Relaxed structures from a DFT study of interstitial N at the coincidence interface of B20 CoSi(001) with bcc Ta(110)

They can include metastable forms and reference structures, such as a clean host or a free molecule. Learned potentials proposed many of the starting structures, and made any amorphous part.

A slab (Co72NSi72Ta60, net moment 0.4 μB), relaxed in r2SCAN with the first 39 atoms held:
205
Lattice="8.7644 0 0 -4.3822 13.1466 0 0 0 33.8" pbc="T T F"
Ta 6.814 1.23 13.277
Ta -1.591 9.248 13.339
Ta 3.39 11.872 13.288
Ta 4.036 1.223 13.378
Ta 3.067 3.836 13.383
Ta 2.211 6.533 13.435
Ta 4.35 9.303 13.417
Ta 0.177 3.867 13.487
Ta -0.606 6.578 13.462
Ta 0.454 11.748 13.495
Ta -2.513 11.923 13.483
Ta 1.081 1.313 13.595
Ta 1.364 9.167 13.582
Ta 6.048 3.891 13.677
Ta 5.11 6.6 13.748
Si 2.817 10.682 15.446
Co 3.883 13.135 15.395
Si 2.891 2.192 15.513
Si 7.485 2.252 15.464
Co -0.564 8.584 15.537
Si -1.36 10.786 15.483
Co -0.665 13.049 15.486
Co -0.596 4.449 15.643
Co 3.928 4.419 15.566
Co 3.657 8.494 15.574
Si -1.608 6.481 15.715
Si 2.978 6.429 15.796
Si -2.849 8.643 15.81
Si 1.626 13.064 15.751
Co 5.139 2.089 16.113
Si 1.641 4.307 16.11
Co 5.041 10.828 16.141
Si -2.804 13.02 16.169
Si 1.542 8.58 16.307
Co 0.722 10.879 16.324
Co 0.769 2.182 16.38
Si 5.997 4.259 16.387
Co 0.708 6.452 16.391
Co 5.092 6.525 16.558
N -0.961 8.769 5.508
Ta 0.508 7.727 6.399
Ta 0.002 0.004 6.514
Ta 2.918 0.004 6.492
Ta 5.841 0.003 6.511
Ta -0.853 2.615 6.543
Ta 2.102 2.576 6.543
Ta 5.007 2.611 6.54
Ta 1.275 5.097 6.513
Ta 4.163 5.229 6.542
Ta -2.487 7.894 6.459
Ta 3.362 7.869 6.489
Ta -0.544 10.472 6.456
Ta 2.377 10.503 6.53
Ta 5.208 10.559 6.524
Ta -1.677 5.208 6.571
Ta 1.355 9.16 8.723
Ta -2.458 11.821 8.741
Ta 1.055 1.302 8.777
Ta 3.972 1.297 8.779
Ta 6.883 1.309 8.774
Ta 0.186 3.917 8.807
Ta 3.12 3.939 8.821
Ta 6.034 3.941 8.822
Ta 2.249 6.547 8.754
Ta 5.167 6.546 8.795
Ta -0.671 6.558 8.774
Ta -1.564 9.186 8.798
Ta 4.29 9.172 8.758
Ta 0.466 11.811 8.757
Ta 3.384 11.807 8.763
Ta 1.46 13.105 11.049
Ta 0.061 0.009 11.077
Ta -0.85 2.625 11.098
Ta 2.064 2.592 11.118
Ta 1.207 5.253 11.119
Ta -2.609 7.833 11.139
Ta 0.339 7.88 11.123
Ta 3.257 7.873 11.132
Ta -3.455 10.496 11.091
Ta -0.541 10.498 11.068
Ta 2.349 10.46 11.111
Ta -1.436 13.101 11.079
Ta 5.009 2.651 11.16
Ta -1.716 5.229 11.198
Ta 4.154 5.29 11.198
Co 7.272 1.153 17.547
Co 2.925 1.187 17.607
Co -1.519 9.894 17.591
Co 2.904 9.937 17.632
Si 3.777 12.169 17.578
Si -0.595 3.413 17.744
Si 3.826 3.376 17.693
Si -0.619 7.78 17.744
Si -0.61 12.158 17.661
Co 2.9 5.479 17.78
Co -1.491 5.571 17.795
Si 3.768 7.794 17.814
Si 5.158 1.189 18.397
Si 5.133 9.979 18.429
Si 0.765 1.192 18.46
Si 0.743 9.973 18.483
Co -2.761 12.104 18.496
Co 1.662 12.099 18.534
Co 1.665 3.324 18.594
Co 6.014 3.324 18.583
Si 0.757 5.583 18.553
Si 5.144 5.581 18.623
Co 1.617 7.734 18.612
Co 6.027 7.737 18.662
Co -0.544 13.03 19.794
Co 3.818 13.032 19.776
Si 2.972 2.007 19.886
Si 7.339 2.008 19.871
Co 3.827 4.236 19.881
Co -0.544 4.252 19.885
Si 2.943 6.41 19.946
Co -0.569 8.679 19.861
Co 3.835 8.68 19.879
Si -1.445 10.803 19.858
Si 2.958 10.806 19.879
Si -1.42 6.422 19.965
Co 0.711 2.057 20.744
Si 1.593 4.203 20.737
Si 5.977 4.197 20.741
Si -2.805 8.624 20.75
Si 1.574 8.612 20.73
Co 0.704 10.852 20.74
Co 5.095 10.86 20.746
Si -2.793 12.981 20.669
Si 1.587 12.987 20.679
Co 5.102 2.063 20.753
Co 0.715 6.462 20.801
Co 5.083 6.466 20.808
Co 2.904 1.144 22.028
Co 7.289 1.149 22.028
Co -1.478 9.942 22.04
Co 2.899 9.935 22.033
Si -0.6 3.382 22.104
Si 3.781 3.383 22.106
Co -1.482 5.533 22.069
Co 2.903 5.532 22.07
Si -0.608 7.793 22.111
Si 3.77 7.789 22.117
Si -0.606 12.166 22.072
Si 3.776 12.169 22.074
Si 0.768 1.2 22.893
Si 5.151 1.201 22.895
Si 0.766 5.587 22.926
Si 5.148 5.587 22.93
Si 0.761 9.982 22.901
Si 5.142 9.984 22.901
Co -2.747 12.118 22.948
Co 1.634 12.117 22.946
Co 1.634 3.343 22.969
Co 6.018 3.343 22.972
Co 1.631 7.742 22.975
Co 6.016 7.742 22.978
Co -0.546 4.274 24.247
Co 3.837 4.273 24.249
Co -0.547 8.669 24.245
Co 3.836 8.67 24.244
Co -0.547 13.042 24.226
Co 3.836 13.042 24.229
Si 2.947 2.029 24.304
Si 7.33 2.028 24.305
Si -1.437 6.42 24.321
Si 2.944 6.419 24.32
Si -1.439 10.806 24.305
Si 2.943 10.806 24.303
Co 0.699 2.057 25.129
Co 5.081 2.055 25.129
Si 1.581 4.211 25.129
Si 5.963 4.211 25.131
Co 0.698 6.443 25.142
Co 5.08 6.443 25.143
Si -2.805 8.601 25.13
Si 1.577 8.601 25.128
Co 0.697 10.83 25.128
Co 5.079 10.829 25.129
Si -2.803 12.979 25.114
Si 1.579 12.979 25.114
Co 2.94 1.125 26.406
Co 7.322 1.125 26.406
Co -1.442 5.51 26.419
Co 2.94 5.509 26.418
Co -1.444 9.897 26.41
Co 2.938 9.897 26.409
Si -0.57 3.36 26.674
Si 3.812 3.36 26.674
Si -0.573 7.75 26.678
Si 3.809 7.75 26.678
Si -0.571 12.13 26.671
Si 3.811 12.13 26.67
Co -2.765 12.071 27.244
Co 1.618 12.07 27.244
Si 0.798 1.129 27.291
Si 5.18 1.128 27.291
Co 1.618 3.301 27.251
Co 6 3.3 27.251
Si 0.798 5.51 27.302
Si 5.18 5.51 27.302
Co 1.615 7.689 27.253
Co 5.997 7.689 27.254
Si 0.796 9.899 27.294
Si 5.178 9.899 27.294

A slab (Co72NSi72Ta60, net moment 1 μB), relaxed in r2SCAN with the first 39 atoms held:
205
Lattice="8.7644 0 0 -4.3822 13.1466 0 0 0 33.8" pbc="T T F"
Ta 6.814 1.23 13.277
Ta -1.591 9.248 13.339
Ta 3.39 11.872 13.288
Ta 4.036 1.223 13.378
Ta 3.067 3.836 13.383
Ta 2.211 6.533 13.435
Ta 4.35 9.303 13.417
Ta 0.177 3.867 13.487
Ta -0.606 6.578 13.462
Ta 0.454 11.748 13.495
Ta -2.513 11.923 13.483
Ta 1.081 1.313 13.595
Ta 1.364 9.167 13.582
Ta 6.048 3.891 13.677
Ta 5.11 6.6 13.748
Si 2.817 10.682 15.446
Co 3.883 13.135 15.395
Si 2.891 2.192 15.513
Si 7.485 2.252 15.464
Co -0.564 8.584 15.537
Si -1.36 10.786 15.483
Co -0.665 13.049 15.486
Co -0.596 4.449 15.643
Co 3.928 4.419 15.566
Co 3.657 8.494 15.574
Si -1.608 6.481 15.715
Si 2.978 6.429 15.796
Si -2.849 8.643 15.81
Si 1.626 13.064 15.751
Co 5.139 2.089 16.113
Si 1.641 4.307 16.11
Co 5.041 10.828 16.141
Si -2.804 13.02 16.169
Si 1.542 8.58 16.307
Co 0.722 10.879 16.324
Co 0.769 2.182 16.38
Si 5.997 4.259 16.387
Co 0.708 6.452 16.391
Co 5.092 6.525 16.558
Ta -0.846 2.619 6.53
Ta 2.088 2.629 6.533
Ta 4.999 2.624 6.531
Ta 1.207 5.245 6.547
Ta 0.322 7.849 6.54
Ta -2.59 7.856 6.545
Ta 3.244 7.857 6.549
Ta -3.473 10.48 6.513
Ta -0.552 10.478 6.516
Ta 2.38 10.501 6.518
Ta -4.353 13.118 6.504
Ta -1.419 13.131 6.51
Ta 1.496 13.142 6.501
Ta -1.716 5.246 6.554
Ta 4.13 5.241 6.557
Ta 1.063 1.302 8.744
Ta 6.898 1.306 8.749
Ta -2.451 11.814 8.743
Ta 0.468 11.802 8.739
Ta 3.977 1.3 8.765
Ta 0.182 3.928 8.794
Ta 3.11 3.935 8.812
Ta 6.023 3.94 8.811
Ta -0.698 6.549 8.825
Ta 2.227 6.555 8.811
Ta 5.152 6.55 8.819
Ta -1.571 9.176 8.78
Ta 1.354 9.173 8.77
Ta 4.275 9.166 8.78
Ta 3.396 11.804 8.752
Ta 1.461 13.112 11.041
Ta 0.066 0.011 11.067
Ta -0.854 2.618 11.086
Ta 2.064 2.586 11.112
Ta 5.007 2.639 11.148
Ta 1.203 5.245 11.127
Ta 3.253 7.87 11.148
Ta -3.452 10.501 11.089
Ta -0.535 10.509 11.072
Ta 2.36 10.469 11.108
Ta -1.434 13.108 11.076
Ta -1.719 5.216 11.205
Ta 4.151 5.276 11.194
Ta 6.152 7.824 11.152
Ta 0.334 7.882 11.151
Co 7.272 1.154 17.547
Co 2.925 1.188 17.607
Co -1.519 9.893 17.591
Co 2.904 9.937 17.632
Si 3.777 12.17 17.577
Si -0.595 3.414 17.744
Si 3.826 3.377 17.694
Si -0.619 7.779 17.744
Si -0.61 12.159 17.66
Co 2.901 5.479 17.781
Co -1.491 5.571 17.795
Si 3.768 7.794 17.814
Si 5.158 1.19 18.396
Si 5.133 9.979 18.428
Si 0.764 1.193 18.46
Si 0.744 9.973 18.482
Co -2.761 12.104 18.495
Co 1.662 12.1 18.533
Co 1.665 3.325 18.595
Co 6.013 3.326 18.583
Si 0.758 5.583 18.554
Si 5.144 5.581 18.624
Co 1.617 7.733 18.612
Co 6.027 7.737 18.662
Co -0.544 13.032 19.793
Co 3.817 13.033 19.774
Si 2.972 2.01 19.887
Si 7.338 2.01 19.871
Co 3.826 4.237 19.884
Co -0.544 4.252 19.886
Si 2.943 6.409 19.949
Co -0.567 8.678 19.86
Co 3.836 8.678 19.879
Si -1.444 10.803 19.855
Si 2.959 10.805 19.876
Si -1.42 6.422 19.966
Co 0.711 2.06 20.742
Si 1.594 4.204 20.741
Si 5.975 4.198 20.744
Si -2.805 8.623 20.748
Si 1.576 8.61 20.73
Co 0.705 10.852 20.737
Co 5.095 10.861 20.742
Si -2.793 12.983 20.666
Si 1.587 12.989 20.677
Co 5.101 2.066 20.754
Co 0.717 6.46 20.802
Co 5.084 6.464 20.811
Co 2.904 1.147 22.026
Co 7.287 1.152 22.027
Co -1.477 9.942 22.034
Co 2.902 9.933 22.03
Si -0.6 3.384 22.105
Si 3.783 3.386 22.116
Co -1.485 5.532 22.069
Co 2.907 5.531 22.076
Si -0.606 7.792 22.107
Si 3.771 7.786 22.121
Si -0.606 12.168 22.068
Si 3.776 12.171 22.068
Si 0.766 1.203 22.888
Si 5.151 1.203 22.893
Si 0.769 5.587 22.929
Si 5.144 5.589 22.945
Si 0.766 9.982 22.893
Si 5.142 9.985 22.895
Co -2.747 12.122 22.942
Co 1.635 12.118 22.939
Co 1.633 3.346 22.975
Co 6.015 3.346 22.981
Co 1.636 7.737 22.977
Co 6.017 7.744 22.976
Co -0.55 4.278 24.247
Co -0.539 8.678 24.231
Co 3.841 8.667 24.247
Co -0.545 13.044 24.223
Co 3.835 13.041 24.221
Si 2.941 2.021 24.297
Si 7.329 2.028 24.299
Co 3.836 4.27 24.283
Si -1.43 6.429 24.308
Si 2.948 6.413 24.345
Si -1.434 10.812 24.294
Si 2.946 10.805 24.294
Co 0.692 2.049 25.124
Co 5.074 2.058 25.138
Si 1.574 4.215 25.143
Si 5.964 4.218 25.144
Co 0.698 6.447 25.132
Si -2.797 8.616 25.118
Si 1.584 8.598 25.128
Co 0.701 10.827 25.118
Co 5.083 10.836 25.112
Si -2.805 12.981 25.107
Si 1.578 12.972 25.107
Co 5.087 6.46 25.17
Co 2.937 1.12 26.416
Co 7.308 1.119 26.394
Co -1.427 5.534 26.407
Co -1.433 9.91 26.397
Co 2.948 9.905 26.4
Co 2.934 5.49 26.472
Si -0.604 3.368 26.636
Si 3.733 3.264 26.669
Si -0.539 7.776 26.67
Si 3.841 7.782 26.732
Si -0.563 12.121 26.672
Si 3.816 12.13 26.663
Co -2.758 12.076 27.233
Co 1.626 12.055 27.231
Si 0.775 1.101 27.285
Si 5.174 1.074 27.296
Co 6.025 3.246 27.278
Co 1.535 3.283 27.256
Si 0.768 5.532 27.319
Co 1.637 7.698 27.252
Co 6.05 7.782 27.269
Si 0.806 9.899 27.285
Si 5.177 9.933 27.282
Si 5.349 5.705 27.404
N 4.409 4.358 27.874

A slab (Co72NSi72Ta60, net moment 0.4 μB), relaxed in r2SCAN with the first 39 atoms held:
205
Lattice="8.7644 0 0 -4.3822 13.1466 0 0 0 33.8" pbc="T T F"
Ta 6.814 1.23 13.277
Ta -1.591 9.248 13.339
Ta 3.39 11.872 13.288
Ta 4.036 1.223 13.378
Ta 3.067 3.836 13.383
Ta 2.211 6.533 13.435
Ta 4.35 9.303 13.417
Ta 0.177 3.867 13.487
Ta -0.606 6.578 13.462
Ta 0.454 11.748 13.495
Ta -2.513 11.923 13.483
Ta 1.081 1.313 13.595
Ta 1.364 9.167 13.582
Ta 6.048 3.891 13.677
Ta 5.11 6.6 13.748
Si 2.817 10.682 15.446
Co 3.883 13.135 15.395
Si 2.891 2.192 15.513
Si 7.485 2.252 15.464
Co -0.564 8.584 15.537
Si -1.36 10.786 15.483
Co -0.665 13.049 15.486
Co -0.596 4.449 15.643
Co 3.928 4.419 15.566
Co 3.657 8.494 15.574
Si -1.608 6.481 15.715
Si 2.978 6.429 15.796
Si -2.849 8.643 15.81
Si 1.626 13.064 15.751
Co 5.139 2.089 16.113
Si 1.641 4.307 16.11
Co 5.041 10.828 16.141
Si -2.804 13.02 16.169
Si 1.542 8.58 16.307
Co 0.722 10.879 16.324
Co 0.769 2.182 16.38
Si 5.997 4.259 16.387
Co 0.708 6.452 16.391
Co 5.092 6.525 16.558
N -1.568 9.17 6.239
Ta -0.322 10.759 6.421
Ta 5.909 0.028 6.49
Ta 2.925 0.077 6.504
Ta -0.839 2.583 6.539
Ta 5.005 2.62 6.545
Ta 2.089 2.666 6.545
Ta 1.18 5.234 6.523
Ta 4.097 5.197 6.546
Ta 5.952 7.586 6.463
Ta 3.144 7.816 6.511
Ta 0.208 7.884 6.543
Ta -3.353 10.453 6.52
Ta 2.49 10.536 6.48
Ta -4.323 13.131 6.485
Ta -1.674 5.15 6.552
Ta 4.277 9.143 8.74
Ta -1.569 9.177 8.683
Ta 1.359 9.195 8.73
Ta -2.418 11.826 8.738
Ta 3.443 11.803 8.736
Ta 1.077 1.303 8.759
Ta 3.984 1.31 8.795
Ta 6.908 1.3 8.775
Ta 0.172 3.928 8.808
Ta 3.103 3.939 8.843
Ta 6.022 3.927 8.841
Ta -0.727 6.541 8.816
Ta 2.181 6.556 8.797
Ta 0.525 11.849 8.781
Ta 5.099 6.499 8.859
Ta 0.076 -0.001 11.072
Ta -0.847 2.613 11.099
Ta 2.06 2.587 11.124
Ta 1.193 5.256 11.133
Ta 6.151 7.837 11.134
Ta 0.319 7.895 11.13
Ta 3.241 7.878 11.136
Ta -3.437 10.488 11.068
Ta -0.533 10.5 11.054
Ta 2.372 10.465 11.098
Ta -1.427 13.103 11.082
Ta 1.473 13.105 11.052
Ta 5.009 2.639 11.162
Ta -1.726 5.22 11.211
Ta 4.143 5.283 11.207
Co 7.272 1.153 17.547
Co 2.925 1.187 17.606
Co -1.519 9.893 17.591
Co 2.904 9.937 17.632
Si 3.777 12.169 17.577
Si -0.595 3.413 17.743
Si 3.826 3.377 17.693
Si -0.619 7.779 17.744
Si -0.61 12.158 17.661
Co 2.901 5.479 17.78
Co -1.491 5.571 17.795
Si 3.768 7.794 17.814
Si 5.158 1.189 18.397
Si 5.133 9.98 18.428
Si 0.764 1.192 18.46
Si 0.743 9.974 18.482
Co -2.761 12.104 18.496
Co 1.662 12.099 18.534
Co 1.665 3.324 18.594
Co 6.014 3.324 18.582
Si 0.757 5.583 18.553
Si 5.144 5.581 18.623
Co 1.617 7.734 18.611
Co 6.027 7.738 18.662
Co -0.544 13.03 19.794
Co 3.818 13.032 19.776
Si 2.972 2.007 19.886
Si 7.339 2.008 19.871
Co 3.827 4.236 19.881
Co -0.545 4.252 19.885
Si 2.943 6.41 19.946
Co -0.569 8.679 19.861
Co 3.835 8.68 19.879
Si -1.445 10.803 19.858
Si 2.958 10.806 19.878
Si -1.42 6.422 19.965
Co 0.711 2.058 20.744
Si 1.593 4.203 20.737
Si 5.977 4.197 20.741
Si -2.805 8.624 20.75
Si 1.574 8.613 20.73
Co 0.704 10.852 20.74
Co 5.095 10.861 20.746
Si -2.793 12.981 20.669
Si 1.587 12.987 20.679
Co 5.102 2.063 20.753
Co 0.715 6.462 20.801
Co 5.083 6.467 20.808
Co 2.904 1.144 22.028
Co 7.288 1.149 22.028
Co -1.478 9.942 22.04
Co 2.899 9.935 22.033
Si -0.6 3.382 22.104
Si 3.781 3.383 22.106
Co -1.482 5.533 22.068
Co 2.903 5.533 22.07
Si -0.608 7.793 22.111
Si 3.77 7.79 22.117
Si -0.606 12.167 22.072
Si 3.776 12.17 22.073
Si 0.768 1.201 22.893
Si 5.151 1.201 22.894
Si 0.766 5.588 22.925
Si 5.148 5.587 22.93
Si 0.76 9.982 22.901
Si 5.142 9.985 22.901
Co -2.747 12.119 22.948
Co 1.634 12.117 22.945
Co 1.634 3.343 22.969
Co 6.018 3.343 22.972
Co 1.631 7.742 22.975
Co 6.016 7.742 22.978
Co -0.546 4.275 24.247
Co 3.836 4.273 24.249
Co -0.547 8.669 24.244
Co 3.835 8.67 24.244
Co -0.547 13.043 24.226
Co 3.836 13.042 24.228
Si 2.947 2.029 24.304
Si 7.33 2.029 24.304
Si -1.437 6.42 24.32
Si 2.944 6.42 24.32
Si -1.439 10.806 24.305
Si 2.943 10.806 24.303
Co 0.699 2.057 25.129
Co 5.081 2.056 25.129
Si 1.581 4.211 25.129
Si 5.963 4.211 25.13
Co 0.698 6.443 25.142
Co 5.079 6.443 25.142
Si -2.806 8.601 25.129
Si 1.577 8.601 25.128
Co 0.697 10.83 25.128
Co 5.079 10.83 25.129
Si -2.803 12.98 25.114
Si 1.579 12.979 25.114
Co 2.94 1.126 26.405
Co 7.322 1.126 26.406
Co -1.443 5.51 26.419
Co 2.939 5.51 26.418
Co -1.444 9.898 26.41
Co 2.938 9.898 26.409
Si -0.571 3.361 26.674
Si 3.812 3.361 26.674
Si -0.574 7.75 26.678
Si 3.809 7.751 26.677
Si -0.571 12.13 26.671
Si 3.811 12.131 26.67
Co -2.765 12.071 27.244
Co 1.617 12.071 27.244
Si 0.798 1.129 27.291
Si 5.18 1.128 27.291
Co 1.618 3.301 27.25
Co 6 3.3 27.251
Si 0.798 5.511 27.301
Si 5.18 5.511 27.302
Co 1.615 7.689 27.253
Co 5.997 7.689 27.253
Si 0.796 9.9 27.294
Si 5.178 9.899 27.294
